Relaxed point defects in TeSnBi2O8 (P-1)

Each is one defect in a periodic cell, named by the atoms that it adds and removes. Nearby atoms may have rearranged, and its site needn't be the most stable one. Unless it was free, the lattice is the bulk crystal's, which may come from another functional.

Bi in place of one O atom (Bi11O39Sn5Te5, charge +2, atomic moments summing to 0.8 μB), loosely relaxed in r2SCAN:
60
Lattice="8.3224 -4.598 -0.0749 -5.9515 -5.166 5.4318 -1.5446 -8.6245 -5.2195" pbc="T T T"
Bi 6.111 -12.201 -3.962
O 4.479 -14.554 -3.555
O 2.183 -10.203 -3.624
O -0.502 -10.178 -2.904
O 6.267 -10.419 -2.785
Sn 2.89 -13.501 -2.607
Sn 0.968 -8.851 -2.565
Bi 4.047 -9.948 -2.529
O 2.557 -7.632 -2.453
Sn -0.753 -4.322 -2.528
O 4.339 -12.1 -2.332
O -2.025 -12.12 -2.134
O 1.306 -12.552 -1.565
O 6.035 -7.975 -1.607
O -0.536 -7.929 -1.575
Bi -0.222 -14.785 -1.307
Bi -2.034 -10.114 -1.342
Bi 2.681 -5.813 -1.263
O 6.397 -5.264 -0.952
O 3.507 -14.421 -0.852
O 1.88 -9.943 -0.948
O 0.191 -5.184 -0.856
O -3.033 -14.448 -0.593
O 2.207 -2.307 -0.339
O -0.517 -11.153 -0.06
O 4.143 -6.917 -0.073
Te 4.088 -2.41 -0.111
O 1.219 -15.918 -0.032
Te 6.053 -6.902 -0.01
Te -5.196 -11.472 0.115
Te 1.387 -11.513 0.071
Bi 5.052 -10.539 0.063
Te -0.423 -6.855 0.148
O -0.361 -2.41 0.136
O -3.278 -11.505 0.249
O 1.468 -7.199 0.183
O 3.243 -11.905 0.325
O -1.51 -16.102 0.577
O 3.798 -4.092 0.776
O -0.893 -8.551 1.034
O -5.589 -13.084 1.081
O 0.836 -13.078 1.085
O -2.428 -4.001 1.062
Bi -1.696 -12.522 1.264
Bi 1.049 -3.533 1.398
Bi 2.888 -8.187 1.529
Bi -3.696 -8.627 1.603
O 1.428 -10.429 1.701
O -5.17 -10.429 1.776
O -0.278 -5.847 1.944
O -3.395 -6.206 2.336
O 2.936 -6.226 2.41
O -1.646 -10.861 2.532
Sn -0.173 -9.501 2.701
Sn -1.924 -4.861 2.908
O -5.242 -8.118 3.009
O 1.278 -8.148 3.056
O -1.705 -8.45 3.662
O -3.598 -3.872 3.704
Bi -5.164 -6.251 4.009

Bi in place of one O atom (Bi11O39Sn5Te5, charge +4, atomic moments summing to 0.8 μB), loosely relaxed in r2SCAN:
60
Lattice="8.3224 -4.598 -0.0749 -5.9515 -5.166 5.4318 -1.5446 -8.6245 -5.2195" pbc="T T T"
Bi 6.094 -12.242 -3.977
O 2.17 -10.163 -3.658
O 4.501 -14.533 -3.557
O -0.495 -10.155 -2.871
O 6.219 -10.423 -2.836
Sn 2.9 -13.521 -2.6
Sn -0.808 -4.347 -2.557
Bi 3.992 -10.084 -2.539
Sn 0.972 -8.819 -2.548
O 2.577 -7.619 -2.448
O 4.367 -12.172 -2.298
O -2.006 -12.155 -2.147
O 1.333 -12.533 -1.562
O 6.015 -8.01 -1.564
O -0.535 -7.869 -1.519
Bi -0.171 -14.772 -1.251
Bi -2.04 -10.165 -1.324
Bi 2.748 -5.78 -1.283
O 1.88 -9.916 -0.953
O 6.433 -5.243 -0.979
O 3.487 -14.423 -0.789
O 0.01 -5.243 -0.803
O -2.979 -14.484 -0.618
O 2.205 -2.301 -0.35
O 4.157 -6.87 -0.069
Te 4.082 -2.425 -0.131
O 1.213 -15.947 -0.033
O -0.52 -11.171 -0.04
Te 6.063 -6.855 -0.017
Te -5.203 -11.514 0.13
Te 1.394 -11.485 0.063
O -0.351 -2.404 0.129
O -3.282 -11.568 0.244
O 1.532 -7.195 0.182
Te -0.312 -6.894 0.158
Bi -3.129 -5.753 0.16
O 3.305 -11.757 0.294
O -1.536 -16.105 0.647
O 3.779 -4.08 0.799
O -0.941 -8.489 0.997
O -5.618 -13.102 1.105
O 0.901 -13.077 1.056
O -2.48 -3.918 1.122
Bi -1.701 -12.549 1.309
Bi 1.094 -3.495 1.414
Bi -3.857 -8.67 1.462
Bi 2.912 -8.178 1.573
O 1.416 -10.416 1.696
O -5.18 -10.47 1.805
O -0.351 -5.858 1.814
O -3.307 -6.233 2.24
O 2.949 -6.227 2.44
O -1.656 -10.831 2.506
Sn -0.181 -9.475 2.685
Sn -1.929 -4.859 2.948
O -5.248 -8.194 3.007
O 1.25 -8.106 3.023
O -1.711 -8.493 3.669
O -3.616 -3.9 3.714
Bi -5.2 -6.301 3.988

Bi in place of one Te atom (Bi11O40Sn5Te4, charge -3), loosely relaxed in r2SCAN:
60
Lattice="8.3224 -4.598 -0.0749 -5.9515 -5.166 5.4318 -1.5446 -8.6245 -5.2195" pbc="T T T"
O 0.082 -8.295 -4.298
Bi 6.014 -12.102 -3.957
O 4.41 -14.55 -3.582
O 2.563 -9.923 -3.645
O 6.145 -10.225 -2.849
O -0.333 -10.479 -2.701
Sn 1.006 -8.981 -2.643
Sn 2.939 -13.434 -2.541
O 4.278 -11.936 -2.485
O 2.484 -7.571 -2.467
Sn -0.712 -4.266 -2.53
O -2.202 -12.189 -2.337
O 6.044 -7.793 -1.732
O -0.466 -7.866 -1.603
O 1.382 -12.491 -1.541
Bi 2.513 -5.685 -1.436
Bi -0.302 -14.835 -1.269
Bi 4.504 -10.193 -1.321
Bi -2.071 -10.312 -1.23
O 1.747 -9.831 -0.869
O 6.38 -5.191 -0.924
O -3.111 -14.443 -0.762
O -4.461 -9.521 -0.811
O -0.191 -5.196 -0.718
O 4.086 -6.765 -0.164
O 2.196 -2.254 -0.186
O -2.423 -6.805 -0.078
Te 4.107 -2.321 -0.053
O 0.931 -15.915 0
O -0.499 -11.361 0.009
Te 5.997 -6.863 -0.041
Te 1.384 -11.468 0.087
Te -0.507 -6.927 0.075
O -1.506 -16.217 0.237
O -2.936 -11.664 0.246
Bi -5.164 -11.493 0.161
O 3.294 -11.536 0.22
O 1.403 -7.026 0.197
O -0.41 -2.388 0.187
O 5.681 -8.596 0.75
O 3.744 -3.959 0.903
O 1.104 -13.137 1.008
O -0.891 -8.599 0.958
Bi 0.986 -3.598 1.356
Bi -1.703 -12.744 1.515
Bi -3.718 -8.247 1.456
Bi 2.976 -8.106 1.47
O 1.351 -10.453 1.746
O -0.554 -5.997 1.765
O -5.004 -10.383 2.192
O -3.504 -6.357 2.48
O 3.006 -6.219 2.5
O -1.676 -10.867 2.56
Sn -2.121 -4.927 2.638
Sn -0.232 -9.477 2.732
O 1.214 -8.088 2.906
O -5.279 -8.003 3.061
O -3.781 -3.976 3.346
O -1.813 -8.503 3.72
Bi -5.067 -6.114 4.082

Bi in place of one Te atom (Bi11O40Sn5Te4, charge -1), relaxed in r2SCAN:
60
Lattice="8.3224 -4.598 -0.0749 -5.9515 -5.166 5.4318 -1.5446 -8.6245 -5.2195" pbc="T T T"
O 0.267 -8.12 -4.326
Bi 5.994 -12.133 -3.936
O 4.419 -14.532 -3.586
O 2.599 -9.931 -3.612
O 6.099 -10.249 -2.878
O -0.389 -10.339 -2.783
Sn 2.897 -13.47 -2.579
Sn 1.048 -8.945 -2.606
Sn -0.754 -4.289 -2.57
O 4.334 -12.075 -2.404
O 2.513 -7.558 -2.423
O -2.153 -12.166 -2.308
O 6.009 -7.849 -1.708
O 1.346 -12.483 -1.575
O -0.475 -7.884 -1.599
Bi 2.584 -5.672 -1.395
Bi -0.265 -14.837 -1.265
Bi -2.049 -10.281 -1.251
Bi 4.478 -10.235 -1.329
O 6.372 -5.222 -0.938
O -3.012 -14.445 -0.757
O 1.729 -9.839 -0.848
O -4.645 -9.696 -0.784
O -0.146 -5.229 -0.796
O 4.07 -6.755 -0.153
O 2.227 -2.185 -0.167
O -2.418 -6.779 -0.06
O 1.079 -15.924 -0.005
O -0.557 -11.354 -0.025
Te 5.99 -6.877 -0.034
Te 4.141 -2.306 -0.047
Te 1.349 -11.484 0.08
Te -0.5 -6.913 0.068
O -3.086 -11.658 0.249
O 3.263 -11.605 0.201
Bi -5.165 -11.491 0.161
O 1.42 -7.037 0.187
O -0.415 -2.414 0.169
O -1.45 -16.226 0.27
O 5.637 -8.563 0.83
O 3.762 -3.951 0.881
O 1.007 -13.136 1.002
O -0.883 -8.568 0.972
Bi 2.906 -8.119 1.431
Bi 1.013 -3.555 1.363
Bi -1.742 -12.743 1.511
Bi -3.666 -8.181 1.479
O 1.333 -10.479 1.74
O -0.52 -5.94 1.742
O -5.101 -10.432 1.989
O -1.693 -10.85 2.529
O -3.531 -6.279 2.479
O 2.976 -6.232 2.456
Sn -0.232 -9.478 2.732
Sn -2.079 -4.904 2.68
O 1.23 -8.106 2.936
O -5.253 -8.08 3.062
O -3.683 -3.924 3.552
O -1.796 -8.477 3.725
Bi -5.119 -6.177 4.062

Bi in place of one Te atom (Bi11O40Sn5Te4, charge -2, atomic moments summing to 0.9 μB), relaxed in r2SCAN:
60
Lattice="8.3224 -4.598 -0.0749 -5.9515 -5.166 5.4318 -1.5446 -8.6245 -5.2195" pbc="T T T"
O 0.176 -8.211 -4.314
Bi 6.004 -12.11 -3.947
O 4.406 -14.549 -3.579
O 2.582 -9.925 -3.63
O 6.122 -10.236 -2.856
O -0.36 -10.41 -2.743
Sn 2.914 -13.45 -2.561
Sn 1.03 -8.965 -2.622
Sn -0.732 -4.277 -2.547
O 4.306 -12.006 -2.443
O 2.501 -7.568 -2.445
O -2.177 -12.178 -2.331
O 6.03 -7.81 -1.726
O 1.363 -12.489 -1.556
O -0.462 -7.866 -1.606
Bi 2.543 -5.683 -1.422
Bi -0.287 -14.834 -1.269
Bi 4.494 -10.216 -1.314
Bi -2.059 -10.305 -1.239
O 1.739 -9.838 -0.855
O 6.365 -5.198 -0.924
O -3.066 -14.441 -0.761
O -4.553 -9.605 -0.795
O -0.174 -5.206 -0.745
O 4.074 -6.762 -0.161
O 2.21 -2.216 -0.179
O -2.419 -6.804 -0.069
Te 4.123 -2.311 -0.052
O 0.997 -15.911 0.004
O -0.528 -11.366 -0.012
Te 5.99 -6.866 -0.04
Te 1.366 -11.48 0.085
Te -0.501 -6.924 0.073
O -3.004 -11.67 0.242
O 3.28 -11.574 0.213
Bi -5.165 -11.492 0.161
O 1.415 -7.028 0.194
O -0.414 -2.388 0.177
O -1.479 -16.215 0.257
O 5.664 -8.584 0.778
O 3.752 -3.952 0.89
O 1.06 -13.14 1.007
O -0.877 -8.592 0.957
Bi 0.997 -3.574 1.348
Bi -1.719 -12.748 1.515
Bi -3.691 -8.218 1.473
Bi 2.947 -8.108 1.455
O 1.34 -10.474 1.748
O -0.541 -5.98 1.759
O -5.049 -10.411 2.104
O -1.686 -10.858 2.542
O -3.523 -6.314 2.472
O 2.989 -6.223 2.479
Sn -0.232 -9.478 2.732
Sn -2.101 -4.915 2.656
O 1.224 -8.099 2.923
O -5.261 -8.044 3.069
O -3.734 -3.946 3.435
O -1.803 -8.483 3.718
Bi -5.093 -6.141 4.068

Te in place of one O atom (Bi10O39Sn5Te6, charge +2), loosely relaxed in r2SCAN:
60
Lattice="8.3224 -4.598 -0.0749 -5.9515 -5.166 5.4318 -1.5446 -8.6245 -5.2195" pbc="T T T"
Bi 6.03 -12.079 -3.931
O 4.48 -14.488 -3.566
O 2.508 -9.928 -3.609
O -0.423 -10.237 -2.88
O 6.143 -10.255 -2.838
Sn 2.875 -13.452 -2.587
Sn 0.975 -8.84 -2.622
O 2.515 -7.559 -2.399
O -2.075 -12.126 -2.23
O 4.302 -12 -2.218
Bi 4.134 -9.602 -2.006
O 6.075 -7.877 -1.666
O 1.245 -12.511 -1.603
O -0.542 -7.94 -1.599
Bi -2.115 -10.141 -1.447
Bi -0.249 -14.796 -1.331
Bi 2.57 -5.847 -1.105
O 3.507 -14.473 -0.945
O 1.88 -9.917 -0.94
O 0.154 -5.252 -0.914
O 6.453 -5.261 -0.933
O -3.003 -14.417 -0.732
O 2.276 -2.187 -0.217
O 1.216 -15.909 -0.053
O -0.599 -11.143 -0.087
O 4.144 -6.922 -0.095
Te 1.293 -11.484 0.047
Te 6.067 -6.907 0.008
Te -5.205 -11.478 0.076
Te -3.443 -6.811 0.083
Te -0.49 -6.844 0.11
O -3.277 -11.457 0.235
O 1.409 -7.233 0.213
O -0.333 -2.41 0.162
O -1.43 -16.126 0.378
O 3.072 -12.035 0.38
O 3.832 -3.944 0.871
O -5.567 -13.109 1.022
O 0.747 -13.058 1.046
O -2.512 -3.973 0.973
O -0.941 -8.535 1.127
Bi -1.735 -12.516 1.26
Bi 1.096 -3.557 1.422
Bi 2.961 -8.198 1.568
O -5.187 -10.462 1.737
O 1.386 -10.447 1.692
O -0.272 -5.831 1.856
Bi -3.289 -8.908 1.994
O -3.31 -6.354 2.106
O 2.938 -6.198 2.348
O -1.68 -10.821 2.545
Sn -1.965 -4.894 2.72
Sn -6.677 -9.454 2.812
Sn -0.134 -9.513 2.751
O 1.315 -8.155 3.042
O -5.144 -8.195 3.093
O -3.612 -3.915 3.645
O -1.702 -8.456 3.74
Bi -5.196 -6.322 4.051
Te -1.785 -7.457 5.383

Te in place of one O atom (Bi10O39Sn5Te6, charge +4), loosely relaxed in r2SCAN:
60
Lattice="8.3224 -4.598 -0.0749 -5.9515 -5.166 5.4318 -1.5446 -8.6245 -5.2195" pbc="T T T"
Bi 6.083 -12.238 -3.973
O 4.478 -14.609 -3.56
O 2.207 -10.14 -3.647
O 6.229 -10.415 -2.857
O -0.468 -10.162 -2.866
Sn 2.903 -13.539 -2.604
Bi 4.028 -10.081 -2.464
Sn 0.981 -8.81 -2.543
Sn -0.796 -4.346 -2.548
O 2.571 -7.601 -2.434
O 4.377 -12.193 -2.318
O -1.964 -12.136 -2.14
O 1.365 -12.513 -1.557
O 6.01 -7.962 -1.625
O -0.563 -7.868 -1.525
Bi -1.985 -10.145 -1.312
Bi 2.713 -5.773 -1.255
Bi -0.177 -14.781 -1.234
O 6.42 -5.241 -0.981
O 1.891 -9.9 -0.929
O 0.005 -5.227 -0.804
O -4.843 -9.827 -0.694
O -2.976 -14.477 -0.617
O 2.209 -2.286 -0.338
O 1.222 -15.98 -0.056
O 4.147 -6.896 -0.076
Te 4.092 -2.414 -0.108
O -0.501 -11.165 -0.019
Te 6.049 -6.862 -0.049
Te -5.199 -11.547 0.117
Te 1.411 -11.479 0.068
O -0.36 -2.415 0.115
O -3.277 -11.566 0.248
O 1.451 -7.172 0.183
Te -0.424 -6.85 0.156
O 3.373 -11.756 0.297
Te -3.239 -5.714 0.315
O -1.518 -16.116 0.617
O 3.77 -4.074 0.816
O 0.952 -13.082 1.043
O -0.98 -8.476 0.999
O -2.382 -4.029 1.049
O -5.6 -13.131 1.088
Bi -1.708 -12.544 1.339
Bi -3.855 -8.774 1.389
Bi 1.113 -3.502 1.407
Bi 2.833 -8.17 1.535
O 1.421 -10.418 1.709
O -5.183 -10.507 1.804
O -0.349 -5.861 1.842
O -3.303 -6.171 2.182
O 2.934 -6.222 2.44
O -1.692 -10.803 2.503
Sn -0.209 -9.458 2.684
O -5.21 -8.209 2.977
O 1.226 -8.104 3.028
Sn -1.878 -4.832 2.962
O -1.723 -8.482 3.69
O -3.582 -3.9 3.687
Bi -5.234 -6.332 3.995

Te in place of one O atom (Bi10O39Sn5Te6, charge +6), loosely relaxed in r2SCAN:
60
Lattice="8.3224 -4.598 -0.0749 -5.9515 -5.166 5.4318 -1.5446 -8.6245 -5.2195" pbc="T T T"
Te 1.255 -8.904 -4.192
Bi 5.906 -12.156 -3.837
O 2.673 -10.09 -3.729
O 5.993 -10.203 -2.889
O 0.034 -9.707 -2.918
Sn 2.816 -13.39 -2.722
O 2.139 -7.835 -2.581
Sn -0.763 -4.393 -2.533
O 4.265 -12.042 -2.437
O -2.133 -12.095 -2.335
O 6.005 -7.842 -1.751
O 1.32 -12.49 -1.6
O -0.734 -7.419 -1.592
Bi 2.637 -5.719 -1.538
Bi -0.219 -14.906 -1.337
Bi 4.426 -10.237 -1.272
Sn 0.771 -8.669 -1.298
Bi -2.22 -10.37 -1.137
O 3.653 -14.271 -0.96
O -3.089 -14.411 -0.666
O 1.949 -9.981 -0.563
O -0.137 -4.991 -0.589
O 4.003 -6.836 -0.292
Te 5.935 -6.825 -0.066
O 2.295 -1.933 -0.124
O 1.279 -15.99 -0.038
O -0.509 -11.383 0
Te -5.178 -11.21 0
O 1.356 -7.122 0.026
O -1.385 -16.35 0.148
Te 1.421 -11.684 0.127
O 3.295 -11.829 0.214
Te -0.603 -6.681 0.194
O -2.472 -6.587 0.181
O -0.451 -2.276 0.176
O -3.31 -11.641 0.25
O 3.69 -4.058 0.63
O -0.674 -8.582 0.733
O 5.598 -8.46 0.902
O 0.909 -13.301 1.01
Bi 0.875 -3.579 1.214
Bi 3.052 -8.097 1.437
Bi -1.344 -12.797 1.584
Bi -3.567 -8.096 1.604
O 5.9 -5.799 1.563
O -5.2 -10.6 1.811
O 1.331 -10.755 1.858
O -0.446 -5.87 1.902
O -1.69 -10.877 2.423
O 2.968 -6.207 2.38
O -3.628 -6.157 2.513
Sn -0.189 -9.507 2.604
Sn -2.124 -4.836 2.741
O 1.283 -8.168 2.852
O -5.229 -8.213 3.1
O -1.811 -8.442 3.486
O -3.651 -3.797 3.733
Bi -5.496 -6.21 3.801
O 0.34 -10.374 4.416
Te -1.706 -7.641 5.193

Te in place of one O atom (Bi10O39Sn5Te6, charge -2), loosely relaxed in r2SCAN:
60
Lattice="8.3224 -4.598 -0.0749 -5.9515 -5.166 5.4318 -1.5446 -8.6245 -5.2195" pbc="T T T"
Bi 5.821 -12.173 -3.994
O 4.39 -14.531 -3.599
O 6.036 -10.322 -2.894
O 3.007 -9.781 -2.926
O -0.16 -10.406 -2.704
Sn 7.504 -9.009 -2.736
Sn 2.852 -13.441 -2.637
O -2.157 -12.031 -2.403
O 2.415 -7.313 -2.36
O 4.35 -12.147 -2.344
Sn 1.298 -8.989 -2.154
O 6.004 -7.872 -1.725
O 1.394 -12.379 -1.558
O -0.393 -7.953 -1.527
Bi -0.344 -14.803 -1.259
Bi -1.927 -10.225 -1.321
Bi 4.436 -10.223 -1.326
Bi 2.638 -5.507 -1.248
O -2.759 -14.259 -0.898
O 3.539 -14.209 -0.852
O -0.124 -5.279 -0.889
O 6.307 -5.223 -0.902
O 1.71 -9.779 -0.391
O 1.95 -2.565 -0.42
O 4.055 -6.805 -0.161
O 1.214 -15.831 -0.088
O -2.351 -6.851 -0.055
Te -5.165 -11.257 -0.002
O -0.573 -11.346 -0.021
Te 5.965 -6.912 -0.031
Te -0.454 -6.914 0.09
O -1.395 -16.213 0.171
Te 1.327 -11.582 0.184
O -3.199 -11.423 0.194
O 1.462 -7.013 0.217
O -0.463 -2.433 0.165
O 3.243 -11.672 0.281
Te -5.468 -13.702 0.812
O 5.634 -8.591 0.818
O 3.732 -4.087 0.818
O 0.86 -13.261 0.949
O -0.805 -8.579 1
Bi 1.081 -3.592 1.328
Bi -1.944 -12.671 1.531
Bi -3.521 -8.131 1.48
Bi 2.968 -8.083 1.514
O -0.5 -5.891 1.709
O -5.192 -10.474 1.755
O 1.225 -10.735 1.92
O 2.928 -6.174 2.419
O -3.514 -6.231 2.515
O -1.744 -10.778 2.562
Sn -2.059 -4.81 2.692
Sn -0.232 -9.474 2.751
O -5.307 -8.253 2.855
O 1.249 -8.13 2.958
O -3.576 -3.541 3.427
O -1.781 -8.411 3.652
Bi -5.408 -6.413 3.831
Te -1.886 -7.433 5.338

Te in place of one O atom (Bi10O39Sn5Te6, charge -4), loosely relaxed in r2SCAN:
60
Lattice="8.3224 -4.598 -0.0749 -5.9515 -5.166 5.4318 -1.5446 -8.6245 -5.2195" pbc="T T T"
Bi 5.765 -12.227 -4.022
O 2.956 -9.851 -2.932
O 6.145 -10.536 -2.789
Sn 7.442 -9.048 -2.772
Sn 2.788 -13.465 -2.715
O -0.188 -10.327 -2.724
O 4.297 -12.179 -2.368
O -2.114 -12.01 -2.368
O 2.416 -7.305 -2.356
Sn 1.327 -8.977 -2.117
O 1.168 -12.481 -1.989
O 6.048 -7.874 -1.683
O -0.368 -7.963 -1.487
Bi -0.274 -14.778 -1.264
Bi -1.932 -10.153 -1.338
Bi 4.44 -10.229 -1.319
Bi 2.668 -5.515 -1.243
O -0.075 -5.269 -0.912
O 6.27 -5.22 -0.861
O -2.731 -14.186 -0.83
O 3.351 -14.138 -0.834
O 1.956 -2.664 -0.472
O 1.754 -9.685 -0.341
O 4.066 -6.87 -0.168
O 1.209 -15.866 -0.108
Te -5.181 -11.237 -0.021
O -0.662 -11.247 0
Te 5.974 -6.935 -0.006
O -2.28 -6.805 -0.026
Te -0.409 -6.883 0.097
O -1.4 -16.146 0.202
Te 1.306 -11.616 0.226
O -3.244 -11.305 0.159
O 1.494 -6.982 0.243
O -0.46 -2.406 0.214
O 3.528 -11.463 0.282
O 3.863 -4.156 0.641
Te -5.485 -13.68 0.819
O -2.655 -4.022 0.926
O -0.76 -8.537 1.023
O 0.402 -13.423 1.099
Bi -1.94 -12.654 1.44
Bi 1.177 -3.618 1.45
Bi 2.931 -8.194 1.483
Bi -3.482 -8.061 1.461
O -5.238 -10.481 1.737
O 5.911 -5.957 1.658
O -0.454 -5.863 1.735
O 1.212 -10.7 1.977
O 2.951 -6.284 2.366
O -1.722 -10.782 2.57
O -3.432 -6.246 2.641
O -5.413 -8.206 2.71
Sn -2.015 -4.789 2.728
Sn -0.22 -9.472 2.763
O 1.273 -8.156 2.984
O -3.539 -3.527 3.439
O -1.718 -8.333 3.612
Bi -5.395 -6.47 3.885
Te -1.883 -7.434 5.307

Te in place of one O atom (Bi10O39Sn5Te6, charge +3, atomic moments summing to 0.8 μB), loosely relaxed in r2SCAN:
60
Lattice="8.3224 -4.598 -0.0749 -5.9515 -5.166 5.4318 -1.5446 -8.6245 -5.2195" pbc="T T T"
Bi 6.2 -12.276 -3.993
O 4.472 -14.614 -3.564
O 2.255 -10.151 -3.615
O 6.312 -10.422 -2.932
O -0.453 -10.193 -2.899
Sn 2.908 -13.539 -2.614
Bi 4.158 -10.154 -2.533
Sn 1.005 -8.852 -2.537
Sn -0.75 -4.322 -2.532
O 2.557 -7.598 -2.421
O 4.432 -12.242 -2.339
O -1.954 -12.124 -2.14
O 6.008 -7.967 -1.639
O -0.568 -7.923 -1.614
O 1.376 -12.517 -1.542
Bi -1.948 -10.126 -1.317
Bi -0.2 -14.755 -1.226
Bi 2.639 -5.79 -1.214
O 6.369 -5.252 -0.97
O 1.854 -9.906 -0.894
O 0.114 -5.182 -0.857
O -4.82 -9.822 -0.722
O -2.988 -14.447 -0.583
O 2.214 -2.256 -0.311
O 1.253 -15.992 -0.094
O 4.124 -6.93 -0.061
Te 4.096 -2.398 -0.096
O -0.519 -11.203 -0.012
Te 6.031 -6.885 -0.041
Te -5.17 -11.533 0.098
Te 1.382 -11.486 0.083
Te -0.548 -6.828 0.127
O -0.367 -2.403 0.095
O 1.363 -7.172 0.16
O 3.341 -11.773 0.299
O -3.255 -11.546 0.254
Te 4.774 -10.201 0.322
O -1.503 -16.118 0.644
O 3.783 -4.068 0.804
O -0.952 -8.557 0.991
O -2.333 -4.031 1.039
O -5.566 -13.124 1.077
O 0.95 -13.09 1.064
Bi -1.741 -12.542 1.387
Bi -3.777 -8.756 1.397
Bi 1.066 -3.541 1.377
Bi 2.728 -8.131 1.541
O 1.409 -10.43 1.734
O -5.149 -10.478 1.779
O -0.301 -5.856 1.908
O -3.311 -6.201 2.232
O 2.889 -6.169 2.426
O -1.745 -10.785 2.519
Sn -0.238 -9.465 2.7
Sn -1.841 -4.853 2.933
O -5.164 -8.175 2.957
O 1.179 -8.102 3.102
O -1.732 -8.421 3.678
O -3.538 -3.894 3.675
Bi -5.199 -6.313 3.99

Te in place of one O atom (Bi10O39Sn5Te6, charge +1, atomic moments summing to 0.8 μB), loosely relaxed in r2SCAN:
60
Lattice="8.3224 -4.598 -0.0749 -5.9515 -5.166 5.4318 -1.5446 -8.6245 -5.2195" pbc="T T T"
Bi 6.015 -12.075 -3.894
O 4.496 -14.475 -3.567
O 2.474 -9.951 -3.595
O -0.438 -10.235 -2.879
O 6.158 -10.275 -2.773
Sn 2.868 -13.455 -2.594
Sn 0.97 -8.841 -2.624
O 2.496 -7.541 -2.398
O -2.091 -12.112 -2.232
O 4.293 -12.011 -2.236
Bi 4.153 -9.529 -1.946
O 6.075 -7.881 -1.654
O 1.232 -12.519 -1.612
O -0.549 -7.938 -1.616
Bi -2.108 -10.138 -1.415
Bi -0.257 -14.807 -1.338
Bi 2.595 -5.793 -1.131
O 3.503 -14.493 -0.97
O 1.833 -9.909 -0.942
O 6.487 -5.264 -0.941
O 0.201 -5.221 -0.93
O -3.018 -14.402 -0.711
O 2.274 -2.211 -0.246
O -0.596 -11.151 -0.096
O 4.175 -6.895 -0.081
O 1.21 -15.915 -0.05
Te 1.286 -11.484 0.04
Te -3.438 -6.855 0.039
Te 6.083 -6.901 0.016
Te -5.214 -11.49 0.064
Te -0.461 -6.844 0.12
Te -3.328 -16.077 0.176
O -3.296 -11.487 0.234
O 1.426 -7.238 0.21
O -0.321 -2.407 0.161
O 3.063 -12.045 0.335
O -1.426 -16.107 0.401
O 3.832 -3.953 0.865
O -5.58 -13.121 1.012
O 0.743 -13.062 1.046
O -2.478 -3.975 0.97
O -0.931 -8.557 1.118
Bi -1.74 -12.554 1.267
Bi 1.092 -3.557 1.43
Bi 2.954 -8.202 1.536
O -5.211 -10.457 1.717
O 1.395 -10.445 1.682
O -0.234 -5.821 1.906
Bi -3.366 -8.919 2.034
O -3.306 -6.352 2.088
O 2.94 -6.21 2.353
O -1.633 -10.87 2.56
Sn -0.138 -9.515 2.74
Sn -1.961 -4.909 2.72
Sn -6.682 -9.456 2.822
O 1.327 -8.165 3.034
O -5.219 -8.121 3.044
O -3.62 -3.93 3.636
O -1.643 -8.429 3.756
Bi -5.201 -6.286 4.06

Te in place of one O atom (Bi10O39Sn5Te6, charge +5, atomic moments summing to 0.9 μB), loosely relaxed in r2SCAN:
60
Lattice="8.3224 -4.598 -0.0749 -5.9515 -5.166 5.4318 -1.5446 -8.6245 -5.2195" pbc="T T T"
Bi 5.945 -12.067 -3.957
Te 1.205 -8.93 -3.942
O 2.686 -10.107 -3.696
O 6.078 -10.231 -2.897
O -0.005 -9.897 -2.806
Sn 2.77 -13.356 -2.733
Sn -0.758 -4.317 -2.567
O 4.343 -12.119 -2.447
O 1.972 -7.961 -2.421
O -2.156 -12.087 -2.333
O 6.045 -7.893 -1.697
O 1.373 -12.435 -1.577
Bi -2.641 -10.143 -1.618
O -0.738 -7.554 -1.561
Bi 2.526 -5.929 -1.542
Bi -0.26 -14.869 -1.38
Bi 4.503 -10.222 -1.33
O 3.531 -14.355 -0.993
Sn 0.475 -9.023 -0.98
O 6.283 -5.224 -0.925
O -3.066 -14.4 -0.693
O -0.065 -5.03 -0.659
O 2.11 -9.948 -0.524
O 4.022 -6.871 -0.253
O 1.195 -15.861 -0.069
O -0.289 -11.053 -0.121
Te 5.952 -6.9 -0.073
O 2.282 -1.97 -0.092
O -1.411 -16.294 0.143
O -3.173 -11.418 0.102
Te -5.21 -11.321 0.064
O 1.324 -7.219 0.056
O 3.402 -11.889 0.209
Te 1.558 -11.659 0.17
Te -0.579 -6.671 0.164
O -2.445 -6.588 0.181
O -0.437 -2.277 0.247
O 3.726 -4.038 0.635
O -0.693 -8.57 0.818
O 5.624 -8.533 0.879
O 0.886 -13.215 1
Bi -1.503 -12.507 1.081
Bi 0.909 -3.585 1.261
Bi 3.066 -8.106 1.488
Bi -3.512 -8.177 1.648
O 5.855 -5.923 1.643
O -5.15 -10.428 1.837
O 1.43 -10.702 1.908
O -0.426 -5.844 1.866
O 2.886 -6.143 2.303
O -1.675 -10.914 2.441
O -3.593 -6.215 2.533
Sn -0.179 -9.547 2.69
Sn -2.121 -4.865 2.73
O 1.271 -8.17 2.897
O -5.202 -8.172 3.121
O -1.784 -8.421 3.497
O -3.663 -3.769 3.602
Bi -5.39 -6.199 3.855
Te -1.741 -7.596 5.194
